Relaxed crystal structures

BaMgCdAs2 (I-4m2), relaxed in r2SCAN+rVV10:
{"group": "I-4m2", "cell": {"a": 4.305, "c": 13.887}, "sites": [["Ba", "2a", 0, 0, 0], ["Mg", "2c", 0, 0.5, 0.25], ["Cd", "2d", 0, 0.5, 0.75], ["As", "4e", 0, 0, 0.3693]]}

KCdAlAs2 (I-4m2), relaxed in r2SCAN:
{"group": "I-4m2", "cell": {"a": 4.231, "c": 14.511}, "sites": [["K", "2a", 0, 0, 0], ["Al", "2c", 0, 0.5, 0.25], ["Cd", "2d", 0, 0.5, 0.75], ["As", "4e", 0, 0, 0.3601]]}

KCdAlSb2 (Cmme), relaxed in r2SCAN+rVV10:
{"group": "Cmme", "cell": {"a": 6.27, "b": 15.394, "c": 6.249}, "sites": [["K", "4g", 0, 0.25, 0.7352], ["Al", "4a", 0.25, 0, 0], ["Cd", "4b", 0.25, 0, 0.5], ["Sb", "8m", 0, 0.1138, 0.2219]]}

Ba2Mg3CdAs4 (C222), relaxed in r2SCAN+rVV10:
{"group": "C222", "cell": {"a": 6.089, "b": 13.827, "c": 6.089}, "sites": [["Ba", "4k", 0.25, 0.25, 0.7556], ["Cd", "2a", 0, 0, 0], ["Mg", "2b", 0, 0.5, 0], ["Mg", "2c", 0.5, 0, 0.5], ["Mg", "2d", 0, 0, 0.5], ["As", "8l", 0.2552, 0.1164, 0.2557]]}

Ba2Mg3CdSb4 (C222), relaxed in r2SCAN+rVV10:
{"group": "C222", "cell": {"a": 6.412, "b": 14.821, "c": 6.412}, "sites": [["Ba", "4k", 0.25, 0.25, 0.7558], ["Cd", "2a", 0, 0, 0], ["Mg", "2b", 0, 0.5, 0], ["Mg", "2c", 0.5, 0, 0.5], ["Mg", "2d", 0, 0, 0.5], ["Sb", "8l", 0.253, 0.1201, 0.2538]]}

SrCaCdSb2 (Cmc21), relaxed in r2SCAN+rVV10:
{"group": "Cmc2_1", "cell": {"a": 4.678, "b": 18.098, "c": 7.301}, "sites": [["Sr", "4a", 0, 0.1976, 0], ["Ca", "4a", 0, 0.0211, 0.3025], ["Cd", "4a", 0, 0.4031, 0.1319], ["Sb", "4a", 0, 0.1723, 0.5151], ["Sb", "4a", 0, 0.4374, 0.5221]]}

Ca2CdSb2 (Cmc21), relaxed in r2SCAN:
{"group": "Cmc2_1", "cell": {"a": 4.622, "b": 17.478, "c": 7.426}, "sites": [["Ca", "4a", 0, 0.1984, 0], ["Ca", "4a", 0, 0.0253, 0.3293], ["Cd", "4a", 0, 0.4028, 0.1603], ["Sb", "4a", 0, 0.1785, 0.5507], ["Sb", "4a", 0, 0.433, 0.5469]]}

Ca4MgCdSb4 (Cm), relaxed in r2SCAN:
{"group": "Cm", "cell": {"a": 17.423, "b": 4.626, "c": 7.462, "beta": 90.19}, "sites": [["Ca", "2a", 0.1984, 0, 0], ["Ca", "2a", 0.8011, 0, 0.4955], ["Ca", "2a", 0.0253, 0, 0.3242], ["Ca", "2a", 0.9728, 0, 0.8277], ["Cd", "2a", 0.403, 0, 0.1611], ["Mg", "2a", 0.5987, 0, 0.6575], ["Sb", "2a", 0.177, 0, 0.5574], ["Sb", "2a", 0.8214, 0, 0.0523], ["Sb", "2a", 0.4353, 0, 0.545], ["Sb", "2a", 0.5666, 0, 0.039]]}

Ca4MgCdSb4 (Cm), relaxed in r2SCAN+rVV10:
{"group": "Cm", "cell": {"a": 17.387, "b": 4.625, "c": 7.322, "beta": 90.25}, "sites": [["Ca", "2a", 0.1979, 0, 0], ["Ca", "2a", 0.8018, 0, 0.4932], ["Ca", "2a", 0.0231, 0, 0.3131], ["Ca", "2a", 0.9749, 0, 0.8166], ["Cd", "2a", 0.402, 0, 0.1472], ["Mg", "2a", 0.5998, 0, 0.644], ["Sb", "2a", 0.1774, 0, 0.5415], ["Sb", "2a", 0.8213, 0, 0.0347], ["Sb", "2a", 0.4349, 0, 0.5359], ["Sb", "2a", 0.5669, 0, 0.0303]]}
